Relaxed surfaces of Mg7Nb18O36 (Pm)

Miller indices refer to the conventional cell with roughly a = 5.0 Å, b = 8.8 Å, c = 15.9 Å, beta = 90.3°. A slab's termination, or an adsorbate's site, needn't be the most stable one. Unless it was free, the lattice is the bulk crystal's, which may come from another functional.

A (001) slab (14 Mg, 36 Nb and 72 O atoms), relaxed in PBEsol with the first 48 atoms held:
122
Lattice="8.783 0 0 0 10.0786 0 0 0 30.6919" pbc="T T F"
Mg 0 0.092 12.644
Mg 2.937 0.1 12.633
Mg 5.846 0.1 12.633
Mg 0 5.131 12.644
Mg 2.937 5.14 12.633
Mg 5.846 5.14 12.633
O 1.466 0.941 13.932
O 4.391 0.941 13.936
O 7.317 0.941 13.932
O 1.466 5.98 13.932
O 4.391 5.98 13.936
O 7.317 5.98 13.932
O 0 3.641 14.061
O 2.929 3.644 14.064
O 5.854 3.644 14.064
O 0 8.681 14.061
O 2.929 8.683 14.064
O 5.854 8.683 14.064
Nb 0 1.885 15.208
Nb 2.928 1.886 15.211
Nb 5.855 1.886 15.211
Nb 0 6.925 15.208
Nb 2.928 6.926 15.211
Nb 5.855 6.926 15.211
Nb 1.464 4.403 15.367
Nb 4.391 4.403 15.371
Nb 7.319 4.403 15.367
Nb 1.464 9.442 15.367
Nb 4.391 9.442 15.371
Nb 7.319 9.442 15.367
O 1.463 1.13 16.52
O 4.391 1.132 16.523
O 7.32 1.13 16.52
O 1.463 6.169 16.52
O 4.391 6.171 16.523
O 7.32 6.169 16.52
O 0 3.453 16.632
O 2.927 3.454 16.636
O 5.856 3.454 16.636
O 0 8.492 16.632
O 2.927 8.493 16.636
O 5.856 8.493 16.636
Mg 1.472 2.609 17.995
Mg 4.391 2.6 18.017
Mg 7.311 2.609 17.995
Mg 1.472 7.648 17.995
Mg 4.391 7.639 18.017
Mg 7.311 7.648 17.995
Mg 0 10.067 7.684
O 0 1.653 8.724
O 2.917 1.735 8.825
O 5.866 1.735 8.825
O 0 6.813 8.821
O 2.918 6.791 8.797
O 5.865 6.791 8.797
O 1.408 9.286 8.772
O 7.375 9.286 8.772
O 1.46 4.205 8.86
O 4.391 4.204 8.862
O 7.323 4.205 8.86
O 4.391 9.249 8.853
Nb 4.391 0.871 9.946
Nb 1.464 5.939 9.945
Nb 4.391 5.94 9.933
Nb 7.319 5.939 9.945
Nb 1.492 0.908 10.018
Nb 7.291 0.908 10.018
Nb 0 3.381 10.036
Nb 2.918 3.39 10.043
Nb 5.865 3.39 10.043
Nb 2.929 8.419 10.034
Nb 5.854 8.419 10.034
Nb 0 8.404 10.109
O 0 1.662 11.274
O 2.953 1.663 11.28
O 5.83 1.663 11.28
O 0 6.675 11.274
O 2.928 6.692 11.252
O 5.855 6.692 11.252
O 1.46 4.318 11.361
O 4.391 4.333 11.36
O 7.323 4.318 11.361
O 1.473 9.354 11.386
O 4.391 9.353 11.361
O 7.31 9.354 11.386
O 0 3.42 19.329
O 2.939 3.415 19.329
O 5.844 3.415 19.329
O 0 8.48 19.303
O 2.932 8.456 19.339
O 5.851 8.456 19.339
O 1.467 1.08 19.428
O 4.391 1.075 19.442
O 7.316 1.08 19.428
O 1.481 6.111 19.421
O 4.391 6.117 19.437
O 7.302 6.111 19.421
Nb 1.485 4.359 20.593
Nb 4.391 4.391 20.648
Nb 7.298 4.359 20.593
Nb 1.461 9.403 20.638
Nb 7.321 9.403 20.638
Nb 0 1.815 20.744
Nb 0 6.887 20.672
Nb 4.391 9.399 20.658
Nb 2.919 1.82 20.758
Nb 5.864 1.82 20.758
Nb 2.932 6.873 20.755
Nb 5.851 6.873 20.755
O 2.914 3.556 21.825
O 5.869 3.556 21.825
O 0 8.567 21.807
O 2.919 8.589 21.836
O 5.864 8.589 21.836
O 1.46 0.974 21.881
O 4.391 0.978 21.887
O 7.323 0.974 21.881
O 0 3.58 21.92
O 4.391 6.009 21.894
O 1.406 5.984 21.965
O 7.377 5.984 21.965
Mg 0 5.157 23.024

A (13-1) slab (35 Mg, 90 Nb and 180 O atoms), relaxed in PBEsol with the first 110 atoms held:
305
Lattice="16.6581 0 0 4.474 16.9019 0 0 0 27.6389" pbc="T T F"
Mg 6.527 1.164 11.533
Mg 8.032 6.806 11.528
Mg 9.51 12.441 11.518
O 10.851 1.533 11.746
O 11.427 4.219 11.667
O 12.338 7.168 11.748
O 12.918 9.852 11.668
O 13.834 12.799 11.748
O 14.412 15.484 11.666
Nb 15.279 1.813 11.91
Nb 15.856 4.649 11.944
Nb 16.702 7.443 11.915
Nb 17.347 10.296 11.922
Nb 18.261 13.074 11.922
Nb 18.891 15.896 11.917
O 8.337 2.026 12.049
O 9.827 7.664 12.05
O 11.32 13.296 12.047
O 9.011 5.026 12.161
O 10.503 10.662 12.158
O 11.998 16.294 12.159
Mg 3.047 8.228 12.393
Nb 9.362 0.316 12.721
Nb 9.953 3.171 12.745
Nb 10.849 5.951 12.722
Nb 11.442 8.807 12.745
Nb 12.34 11.586 12.721
Nb 12.935 14.44 12.744
Nb 3.714 0.446 12.8
Nb 4.556 3.256 12.783
Nb 5.26 6.035 12.797
Nb 6.107 8.899 12.801
Nb 6.751 11.691 12.761
Nb 7.538 14.513 12.801
Mg 12.423 1.119 13.209
Mg 13.89 6.747 13.215
Mg 15.381 12.389 13.201
O 5.546 1.391 13.375
O 16.605 1.467 13.421
O 17.26 4.258 13.379
O 7.059 7.031 13.382
O 18.139 7.157 13.368
O 18.779 9.835 13.37
O 8.55 12.669 13.376
O 20.243 15.503 13.417
O 9.234 15.622 13.443
O 6.251 4.336 13.472
O 7.764 9.993 13.466
O 19.631 12.714 13.494
O 14.24 1.994 13.741
O 4.627 7.775 13.738
O 17.199 13.269 13.734
O 3.194 2.116 13.816
O 3.889 4.906 13.778
O 15.708 7.625 13.751
O 5.363 10.611 13.842
O 16.389 10.61 13.842
O 6.872 16.155 13.809
O 17.913 16.269 13.845
O 14.931 4.99 13.862
O 6.118 13.326 13.873
Mg 8.019 5.276 14.035
Mg 9.523 10.919 14.029
Mg 11.002 16.554 14.019
O 10.851 0.01 14.249
O 11.43 2.695 14.168
O 12.342 5.645 14.247
O 12.918 8.332 14.168
O 13.83 11.281 14.249
O 14.41 13.965 14.17
Nb 15.279 0.285 14.423
Nb 15.909 3.107 14.418
Nb 16.77 5.926 14.411
Nb 17.347 8.761 14.446
Nb 18.193 11.556 14.417
Nb 18.838 14.409 14.424
O 8.337 0.507 14.548
O 9.829 6.139 14.551
O 11.318 11.777 14.551
O 9.015 3.505 14.66
O 10.503 9.139 14.662
O 11.994 14.775 14.659
Mg 4.539 12.34 14.894
Nb 9.953 1.651 15.245
Nb 10.853 4.429 15.222
Nb 11.444 7.284 15.246
Nb 12.34 10.064 15.223
Nb 12.933 12.92 15.246
Nb 13.832 15.698 15.222
Nb 4.556 1.723 15.302
Nb 5.205 4.559 15.301
Nb 6.047 7.368 15.284
Nb 6.751 10.148 15.298
Nb 7.598 13.012 15.302
Nb 8.243 15.804 15.262
Mg 13.914 5.232 15.71
Mg 15.381 10.86 15.716
Mg 16.872 16.502 15.703
O 17.26 2.714 15.918
O 6.251 2.833 15.944
O 7.037 5.504 15.876
O 18.096 5.58 15.922
O 18.752 8.371 15.88
O 8.55 11.144 15.884
O 19.631 11.27 15.87
O 20.27 13.947 15.871
O 10.041 16.781 15.878
O 7.742 8.449 15.974
O 9.256 14.105 15.967
O 4.464 16.827 15.996
Nb 3.387 0.604 7.834
Nb 3.954 3.403 7.813
Nb 7.042 14.657 7.766
Nb 4.678 6.173 7.9
Nb 5.316 9.042 7.873
Nb 6.295 11.877 7.87
O 5.013 1.736 8.399
O 5.649 4.406 8.403
O 6.361 7.367 8.358
O 7.08 9.992 8.363
O 7.976 12.966 8.403
O 8.728 15.654 8.391
O 17.261 7.241 8.478
O 18.177 10.106 8.547
O 18.789 12.93 8.462
O 15.786 1.552 8.567
O 16.723 4.452 8.623
O 4.756 10.804 8.565
O 5.542 13.591 8.558
O 19.631 15.867 8.562
O 6.32 16.394 8.567
O 2.48 2.291 8.661
Mg 12.503 4.274 8.662
O 3.926 7.875 8.665
Mg 14.05 9.904 8.703
Mg 15.459 15.466 8.661
O 3.169 5.043 8.764
O 14.307 5.01 8.764
O 15.831 10.648 8.842
O 17.208 16.27 8.798
O 13.417 2.439 8.956
O 14.969 8.069 8.971
O 16.471 13.673 8.977
Mg 6.682 2.735 9.15
Mg 8.148 8.368 9.124
Mg 9.689 13.976 9.146
O 9.893 0.096 9.242
O 11.382 5.749 9.246
Mg 4.605 16.807 9.208
Nb 15.896 6.169 9.34
O 12.891 11.371 9.251
Nb 17.503 11.749 9.291
Nb 14.222 0.555 9.393
O 10.899 3.093 9.393
Nb 15.262 3.309 9.369
O 12.394 8.715 9.393
Nb 16.843 8.919 9.351
O 13.893 14.336 9.396
Nb 18.294 14.589 9.354
O 8.404 3.516 9.589
O 9.887 9.149 9.578
O 11.403 14.776 9.585
O 7.545 0.953 9.78
O 9.02 6.594 9.766
O 10.535 12.213 9.77
Mg 1.556 4.138 9.944
Nb 9.368 1.842 10.212
Nb 9.943 4.703 10.232
Nb 10.85 7.488 10.211
Nb 11.444 10.331 10.231
Nb 12.36 13.109 10.216
Nb 12.938 15.965 10.236
Nb 3.836 1.904 10.266
Nb 4.627 4.762 10.303
Nb 5.294 7.562 10.278
Nb 6.054 10.395 10.306
Nb 6.782 13.212 10.275
Nb 7.666 16.001 10.283
Mg 13.885 8.172 10.717
Mg 15.408 13.785 10.717
O 15.768 0.144 10.831
Mg 12.386 2.592 10.757
O 5.573 2.932 10.901
O 16.656 3.021 10.868
O 17.28 5.734 10.861
O 7.056 8.572 10.881
O 18.737 11.389 10.876
O 7.753 11.476 10.936
O 8.572 14.165 10.902
O 19.589 14.261 10.877
O 4.804 0.213 10.997
O 6.278 5.863 10.965
O 18.153 8.602 10.987
O 2.411 0.762 11.174
O 14.244 3.515 11.233
O 3.134 3.632 11.185
O 15.743 9.152 11.218
O 5.392 12.056 11.237
O 17.242 14.773 11.234
O 6.204 14.91 11.209
O 3.868 6.494 11.308
O 14.91 6.473 11.317
O 4.626 9.216 11.339
O 13.433 0.863 11.358
O 16.438 12.13 11.351
O 14.215 0.485 16.25
O 15.731 6.13 16.262
O 5.384 8.999 16.31
O 17.193 11.737 16.275
O 6.131 11.88 16.264
O 3.184 0.515 16.398
O 3.899 3.372 16.362
O 14.92 3.476 16.377
O 4.743 6.223 16.403
O 16.43 9.096 16.421
O 6.868 14.717 16.352
O 17.876 14.727 16.374
Mg 7.972 3.784 16.501
Mg 9.478 9.397 16.513
Mg 10.978 15.05 16.527
O 11.42 1.191 16.683
O 12.915 6.822 16.678
O 14.406 12.461 16.679
O 12.325 4.117 16.765
O 13.818 9.752 16.756
O 15.304 15.39 16.768
Nb 15.871 1.619 16.911
Nb 16.749 4.399 16.902
Nb 17.433 7.216 16.89
Nb 18.263 10.054 16.895
Nb 18.846 12.887 16.92
Nb 19.678 15.672 16.916
O 9.83 4.636 17.032
O 11.325 10.266 17.037
O 12.81 15.903 17.038
O 9.019 1.972 17.124
O 10.509 7.602 17.128
O 12.001 13.238 17.131
Mg 6.07 16.445 17.316
Nb 9.946 0.14 17.729
Nb 10.805 2.931 17.71
Nb 11.442 5.77 17.725
Nb 12.305 8.561 17.708
Nb 12.94 11.401 17.726
Nb 13.791 14.197 17.713
Nb 7.559 11.48 17.85
Nb 4.629 0.254 17.912
Nb 5.205 3.01 17.863
Nb 6.632 8.718 17.901
Nb 8.198 14.223 17.877
Nb 5.991 5.873 17.963
Mg 13.86 3.602 18.326
O 7.042 3.932 18.264
O 8.525 9.565 18.267
Mg 16.844 14.88 18.349
O 10.012 15.198 18.314
O 0.697 1.123 18.397
O 6.271 1.321 18.37
O 7.653 6.988 18.425
Mg 15.402 9.219 18.359
O 3.673 12.508 18.382
O 9.233 12.556 18.371
O 4.51 15.393 18.413
O 1.477 4.016 18.472
O 2.218 6.778 18.549
O 3.022 9.732 18.48
O 7.597 15.991 18.596
O 5.3 7.511 18.693
O 6.879 13.112 18.699
O 3.914 1.8 18.752
O 4.742 4.697 18.792
O 6.217 10.372 18.756
O 18.666 15.857 18.847
O 14.965 1.93 18.857
Mg 7.926 2.198 18.898
O 15.715 4.563 18.855
O 16.572 7.57 18.902
Mg 9.37 7.795 18.885
O 17.272 10.197 18.881
O 17.987 13.217 18.893
Mg 10.903 13.423 18.905
O 12.915 5.284 19.223
O 13.755 8.275 19.245
O 14.423 10.911 19.216
O 15.889 16.558 19.229
Nb 15.858 0.11 19.334
O 12.241 2.651 19.254
Nb 16.745 2.856 19.332
Nb 17.406 5.66 19.298
Nb 18.359 8.518 19.274
Nb 18.947 11.423 19.298
O 15.234 13.919 19.253
Nb 19.755 14.175 19.322
O 8.979 0.508 19.607
O 9.702 3.125 19.573
O 10.47 6.141 19.598
O 11.203 8.751 19.565
O 11.976 11.763 19.606
O 12.688 14.379 19.574
Nb 10.752 1.438 20.121
Nb 11.348 4.297 20.135
Nb 12.251 7.069 20.112
Nb 12.856 9.918 20.13
Nb 13.751 12.696 20.116
Nb 14.329 15.561 20.138

A (001) slab (7 Mg, 18 Nb and 36 O atoms), relaxed in PBEsol with the first 21 atoms held:
61
Lattice="5.0393 0 0 0 8.783 0 0 0 29.3049" pbc="T T F"
O 4.098 1.466 12.545
O 4.098 4.391 12.549
O 4.098 7.317 12.545
O 1.398 0 12.674
O 1.395 2.929 12.677
O 1.395 5.854 12.677
Nb 3.154 0 13.821
Nb 3.153 2.928 13.824
Nb 3.153 5.855 13.824
Nb 0.636 1.464 13.98
Nb 0.636 4.391 13.984
Nb 0.636 7.319 13.98
O 3.909 1.463 15.133
O 3.908 4.391 15.136
O 3.909 7.32 15.133
O 1.587 0 15.245
O 1.586 2.927 15.249
O 1.586 5.856 15.249
Mg 2.43 1.472 16.608
Mg 2.439 4.391 16.63
Mg 2.43 7.311 16.608
O 3.306 0 7.434
O 3.306 2.929 7.431
O 3.306 5.854 7.431
O 0.847 1.465 7.496
O 0.849 4.391 7.494
O 0.847 7.318 7.496
Nb 4.167 4.391 8.547
Nb 4.164 1.463 8.551
Nb 4.164 7.32 8.551
Nb 1.674 0 8.665
Nb 1.676 2.926 8.663
Nb 1.676 5.857 8.663
O 3.41 0 9.87
O 3.411 2.93 9.868
O 3.411 5.853 9.868
O 0.728 1.465 9.982
O 0.728 4.391 9.98
O 0.728 7.318 9.982
Mg 4.944 0 11.244
Mg 4.943 2.929 11.243
Mg 4.943 5.854 11.243
O 1.594 0 17.919
O 1.618 2.941 17.95
O 1.618 5.842 17.95
O 3.954 1.48 18.039
O 3.954 7.303 18.039
O 3.954 4.391 18.06
Nb 0.675 1.484 19.214
Nb 0.675 7.299 19.214
Nb 3.187 0 19.305
Nb 0.648 4.391 19.278
Nb 3.197 2.928 19.378
Nb 3.197 5.855 19.378
O 1.473 0 20.537
O 1.474 2.905 20.467
O 4.053 4.391 20.528
O 1.474 5.878 20.467
O 4.084 1.409 20.599
O 4.084 7.374 20.599
Mg 4.931 0 21.633

A (100) slab (21 Mg, 54 Nb and 108 O atoms), relaxed in PBEsol with the first 72 atoms held:
183
Lattice="8.783 0 0 0 15.9123 0 0 0 29.2034" pbc="T T F"
Mg 1.472 10.614 11.726
Mg 4.391 10.636 11.735
Mg 7.311 10.614 11.726
Nb 0 7.823 12.43
Nb 2.928 7.825 12.429
Nb 5.855 7.825 12.429
O 2.909 1.434 12.52
O 5.874 1.434 12.52
Nb 0 13.318 12.5
Nb 2.921 13.383 12.521
Nb 5.862 13.383 12.521
O 0 1.39 12.604
O 0 3.897 12.64
O 2.945 3.881 12.618
O 5.838 3.881 12.618
O 1.463 9.129 13.195
O 4.391 9.132 13.193
O 7.32 9.129 13.195
O 1.474 12.036 13.257
O 7.309 12.036 13.257
O 4.391 12.058 13.261
Nb 4.391 2.539 13.39
Nb 1.485 2.604 13.368
Nb 7.298 2.604 13.368
O 1.466 6.54 13.366
O 4.391 6.544 13.366
O 7.317 6.54 13.366
O 1.39 14.534 13.421
O 4.391 14.499 13.389
O 7.393 14.534 13.421
Mg 0 5.246 14.206
Mg 2.937 5.235 14.197
Mg 5.846 5.235 14.197
Mg 0 15.903 14.284
O 1.467 3.968 15.013
O 4.391 3.951 14.998
O 7.316 3.968 15.013
Nb 1.464 7.964 14.953
Nb 4.391 7.968 14.953
Nb 7.319 7.964 14.953
Nb 1.477 13.195 15.022
Nb 7.306 13.195 15.022
Nb 4.391 13.255 15.007
O 1.384 1.402 15.059
O 7.399 1.402 15.059
O 4.391 1.453 15.095
O 0 6.653 15.706
O 2.929 6.656 15.703
O 5.854 6.656 15.703
O 2.906 14.41 15.839
O 5.877 14.41 15.839
O 0 14.452 15.796
Nb 2.917 2.618 15.923
Nb 5.866 2.618 15.923
O 0 9.222 15.912
O 2.927 9.227 15.911
O 5.856 9.227 15.911
O 0 11.899 15.938
Nb 0 2.67 15.958
O 2.938 11.924 15.97
O 5.845 11.924 15.97
Mg 1.472 10.579 16.765
Mg 4.391 10.602 16.774
Mg 7.311 10.579 16.765
Nb 0 7.788 17.469
Nb 2.928 7.79 17.468
Nb 5.855 7.79 17.468
Nb 0 13.284 17.539
O 2.909 1.4 17.559
O 5.874 1.4 17.559
Nb 2.921 13.349 17.56
Nb 5.862 13.349 17.56
O 2.915 1.504 7.455
O 5.868 1.504 7.455
Nb 0 7.838 7.505
Nb 2.929 7.833 7.508
Nb 5.854 7.833 7.508
Nb 0 13.327 7.548
Nb 2.932 13.458 7.587
Nb 5.851 13.458 7.587
O 0 1.345 7.722
O 0 3.817 7.72
O 2.932 3.954 7.738
O 5.851 3.954 7.738
O 1.464 9.08 8.138
O 4.391 9.082 8.136
O 7.319 9.08 8.138
O 1.493 12.146 8.144
O 7.29 12.146 8.144
O 4.391 12.199 8.118
Nb 1.548 2.554 8.204
Nb 7.235 2.554 8.204
Nb 4.391 2.606 8.266
O 1.459 6.541 8.324
O 7.324 6.541 8.324
O 4.391 6.551 8.336
O 1.372 14.612 8.314
O 4.391 14.632 8.267
O 7.411 14.612 8.314
Mg 0 5.19 9.165
Mg 2.927 5.214 9.249
Mg 5.856 5.214 9.249
Mg 0 0.06 9.28
Nb 1.461 7.978 9.921
Nb 4.391 7.986 9.922
Nb 7.322 7.978 9.921
O 1.356 1.486 9.979
O 4.391 1.51 9.977
O 7.427 1.486 9.979
O 1.438 3.961 9.998
O 4.391 3.977 10.005
O 7.345 3.961 9.998
Nb 1.482 13.251 9.983
Nb 4.391 13.324 9.997
Nb 7.301 13.251 9.983
O 0 6.681 10.666
O 2.928 6.69 10.674
O 5.855 6.69 10.674
O 0 14.498 10.74
O 2.906 14.471 10.784
O 5.877 14.471 10.784
Nb 2.924 2.649 10.878
Nb 5.859 2.649 10.878
O 0 9.246 10.869
O 2.925 9.251 10.869
O 5.858 9.251 10.869
O 0 11.937 10.876
O 2.94 11.965 10.909
O 5.843 11.965 10.909
Nb 0 2.708 10.965
O 0 1.357 17.649
O 0 3.866 17.689
O 2.945 3.853 17.663
O 5.838 3.853 17.663
O 1.463 9.104 18.272
O 4.391 9.111 18.275
O 7.319 9.104 18.272
Nb 4.391 2.503 18.395
Nb 1.485 2.573 18.413
Nb 7.298 2.573 18.413
O 1.465 6.488 18.35
O 4.391 6.491 18.35
O 7.318 6.488 18.35
O 1.467 11.998 18.392
O 4.391 12.012 18.39
O 7.316 11.998 18.392
O 1.405 14.547 18.412
O 4.391 14.506 18.419
O 7.378 14.547 18.412
Mg 0 5.23 19.2
Mg 2.935 5.218 19.185
Mg 5.848 5.218 19.185
Mg 0 15.892 19.206
Nb 1.466 7.84 19.989
Nb 4.391 7.842 19.992
Nb 7.317 7.84 19.989
O 1.383 1.335 20.15
O 7.4 1.335 20.15
O 4.391 3.915 20.073
O 1.48 3.958 20.088
O 7.303 3.958 20.088
Nb 1.482 13.39 20.119
Nb 7.301 13.39 20.119
Nb 4.391 13.464 20.13
O 4.391 1.353 20.184
Mg 1.467 10.632 20.24
Mg 7.316 10.632 20.24
Mg 4.391 10.651 20.154
O 0 6.604 20.648
O 2.929 6.599 20.638
O 5.854 6.599 20.638
O 0 9.217 20.593
O 2.927 9.208 20.591
O 5.856 9.208 20.591
O 0 12.011 20.723
O 2.936 11.983 20.667
O 5.847 11.983 20.667
O 0 14.58 20.747
Nb 2.938 2.581 20.838
Nb 5.845 2.581 20.838
Nb 0 2.652 20.874
O 2.906 14.48 20.861
O 5.877 14.48 20.861

A (10-1) slab (21 Mg, 54 Nb and 108 O atoms), relaxed in PBEsol with the first 74 atoms held:
183
Lattice="8.783 0 0 0 16.6581 0 0 0 29.0996" pbc="T T F"
Mg 0 1.556 11.892
O 1.474 14.217 12.082
O 4.391 14.24 12.08
O 7.309 14.217 12.082
O 1.384 3.135 12.204
O 7.399 3.135 12.204
O 4.391 3.194 12.223
Nb 0 9.951 12.569
Nb 2.928 9.953 12.568
Nb 5.855 9.953 12.568
Nb 0 4.615 12.677
Nb 2.917 4.556 12.66
Nb 5.866 4.556 12.66
O 1.463 11.427 12.903
O 4.391 11.43 12.9
O 7.32 11.427 12.903
Nb 1.477 15.856 13.414
Nb 4.391 15.909 13.382
Nb 7.306 15.856 13.414
O 0 0.63 13.772
O 2.906 0.602 13.826
O 5.877 0.602 13.826
O 1.466 9.011 13.849
O 4.391 9.015 13.848
O 7.317 9.011 13.849
O 2.945 6.251 13.941
O 5.838 6.251 13.941
O 0 6.273 13.957
O 2.909 3.889 14.587
O 5.874 3.889 14.587
O 0 3.872 14.681
O 0 14.897 14.68
O 2.938 14.931 14.702
O 5.845 14.931 14.702
Nb 1.464 10.849 14.931
Nb 7.319 10.849 14.931
Nb 4.391 10.853 14.93
Nb 1.485 5.26 15.042
Nb 7.298 5.26 15.042
Mg 0 8.032 15.041
Mg 2.937 8.019 15.037
Mg 5.846 8.019 15.037
Nb 4.391 5.205 15.082
O 0 12.338 15.465
O 2.927 12.342 15.462
O 5.856 12.342 15.462
Nb 0 0.044 15.787
Nb 2.921 0.112 15.787
Nb 5.862 0.112 15.787
Mg 1.472 13.89 15.867
Mg 4.391 13.914 15.869
Mg 7.311 13.89 15.867
O 0 9.827 16.045
O 2.929 9.829 16.042
O 5.854 9.829 16.042
O 4.391 7.037 16.188
O 1.467 7.059 16.197
O 7.316 7.059 16.197
O 4.391 1.438 16.277
O 1.39 1.481 16.297
O 7.393 1.481 16.297
Mg 0 3.047 16.705
O 1.474 15.708 16.896
O 4.391 15.731 16.894
O 7.309 15.708 16.896
O 1.384 4.627 17.017
O 7.399 4.627 17.017
O 4.391 4.686 17.036
Nb 0 11.442 17.383
Nb 2.928 11.444 17.381
Nb 5.855 11.444 17.381
Nb 2.917 6.047 17.473
Nb 5.866 6.047 17.473
Nb 0 6.107 17.491
O 4.391 4.091 6.791
O 1.542 2.304 6.943
O 7.241 2.304 6.943
Nb 2.97 3.281 7.845
Nb 5.813 3.281 7.845
Nb 0 8.545 7.852
Nb 2.929 8.541 7.857
Nb 5.854 8.541 7.857
Nb 0 2.854 7.961
O 1.465 9.942 8.107
O 4.391 9.943 8.105
O 7.318 9.942 8.107
Nb 1.472 14.396 8.678
Nb 4.391 14.406 8.689
Nb 7.311 14.396 8.678
O 0 15.758 8.897
O 2.921 15.771 8.884
O 5.861 15.771 8.884
O 0 4.681 9.021
O 1.458 7.514 9.018
O 4.391 7.53 9.028
O 7.325 7.514 9.018
O 2.936 4.861 9.127
O 5.847 4.861 9.127
O 2.928 2.432 9.658
O 5.855 2.432 9.658
O 0 2.285 9.823
O 0 13.373 9.822
O 2.929 13.411 9.855
O 5.853 13.411 9.855
Nb 1.462 9.366 10.123
Nb 4.391 9.376 10.122
Nb 7.321 9.366 10.123
Nb 1.488 3.788 10.233
Nb 7.295 3.788 10.233
Mg 0 6.511 10.225
Nb 4.391 3.757 10.284
Mg 2.936 6.542 10.292
Mg 5.847 6.542 10.292
O 0 10.856 10.659
O 2.926 10.863 10.658
O 5.857 10.863 10.658
Nb 0 15.211 10.975
Nb 2.927 15.291 10.977
Nb 5.856 15.291 10.977
Mg 1.469 12.397 11.105
Mg 4.391 12.421 11.12
Mg 7.314 12.397 11.105
O 0 8.342 11.214
O 2.929 8.353 11.22
O 5.854 8.353 11.22
O 1.452 5.589 11.376
O 4.391 5.573 11.4
O 7.331 5.589 11.376
O 4.391 16.615 11.431
O 1.391 16.652 11.461
O 7.392 16.652 11.461
O 1.464 12.907 17.76
O 4.391 12.908 17.757
O 7.319 12.907 17.76
Nb 1.481 0.689 18.215
Nb 4.391 0.738 18.162
Nb 7.302 0.689 18.215
O 1.462 10.509 18.628
O 4.391 10.503 18.623
O 7.321 10.509 18.628
O 0 2.15 18.737
O 0 7.808 18.676
O 2.91 7.764 18.674
O 5.873 7.764 18.674
O 2.924 2.037 18.82
O 5.859 2.037 18.82
O 0 16.266 19.296
O 2.941 16.322 19.32
O 5.842 16.322 19.32
O 0 5.463 19.623
O 2.867 5.515 19.68
O 5.916 5.515 19.68
Nb 4.391 6.75 19.797
Nb 1.449 6.935 19.826
Nb 7.334 6.935 19.826
Nb 1.466 12.289 19.787
Nb 4.391 12.288 19.784
Nb 7.317 12.289 19.787
Mg 2.951 9.5 19.936
Mg 5.832 9.5 19.936
Mg 0 9.545 19.968
Mg 0 3.636 20.17
O 0 13.758 20.204
O 2.935 13.753 20.205
O 5.848 13.753 20.205
Mg 1.49 15.153 20.259
Mg 4.391 15.192 20.26
Mg 7.293 15.153 20.259
Nb 2.906 1.338 20.731
Nb 5.877 1.338 20.731
Nb 0 1.076 20.769
O 4.391 8.368 20.763
O 1.472 8.496 20.842
O 7.311 8.496 20.842
O 0 11.314 20.768
O 2.932 11.288 20.751
O 5.851 11.288 20.751
O 4.391 2.533 21.144
O 1.35 2.539 21.164
O 7.433 2.539 21.164
O 4.391 0.113 21.447
O 1.506 0.02 21.544
O 7.277 0.02 21.544
